Relaxed surfaces of BeMgTe2 (I-42d)

Miller indices refer to the conventional cell with roughly a = 6.1 Å, c = 11.7 Å. A slab's termination, or an adsorbate's site, needn't be the most stable one. Unless it was free, the lattice is the bulk crystal's, which may come from another functional.

A (114) slab (10 Be, 10 Mg and 20 Te atoms), relaxed in r2SCAN+rVV10 with the first 12 atoms held:
40
Lattice="8.6698 0 0 4.3349 10.4531 0 0 0 26.6421" pbc="T T F"
Te 6.311 2.272 12.003
Be 6.502 9.954 12.11
Mg 10.837 9.954 12.11
Te 2.359 1.955 12.217
Te 8.861 5.701 13.214
Be 4.335 2.929 13.321
Mg 8.67 2.929 13.321
Te 4.144 5.384 13.428
Te 6.311 9.13 14.425
Mg 6.502 6.358 14.532
Be 10.837 6.358 14.532
Te 11.028 8.813 14.639
Te 6.249 9.632 6.954
Te 4.531 2.707 8.21
Te 8.45 2.254 8.388
Mg 3.907 0.176 8.565
Be 0.514 0.089 8.657
Mg 6.506 7.889 8.929
Te 10.562 5.984 9.41
Be 6.472 2.943 9.62
Mg 2.138 3.222 9.599
Te 6.66 5.444 9.919
Te 4.536 9.259 10.74
Mg 4.164 6.347 10.847
Be 8.723 6.408 10.879
Te 8.465 8.995 10.899
Te 4.446 2.097 15.631
Be 4.315 9.781 15.802
Te 8.522 1.83 15.853
Mg 8.689 9.744 15.887
Be 6.517 2.926 16.379
Te 10.597 5.453 16.841
Te 6.577 5.201 17.169
Mg 2.158 2.653 17.29
Be 8.569 6.49 17.577
Mg 4.248 6.651 17.7
Te 4.386 9.259 18.168
Te 8.634 8.644 18.418
Be 6.622 9.948 18.736
Te 2.672 1.58 19.632
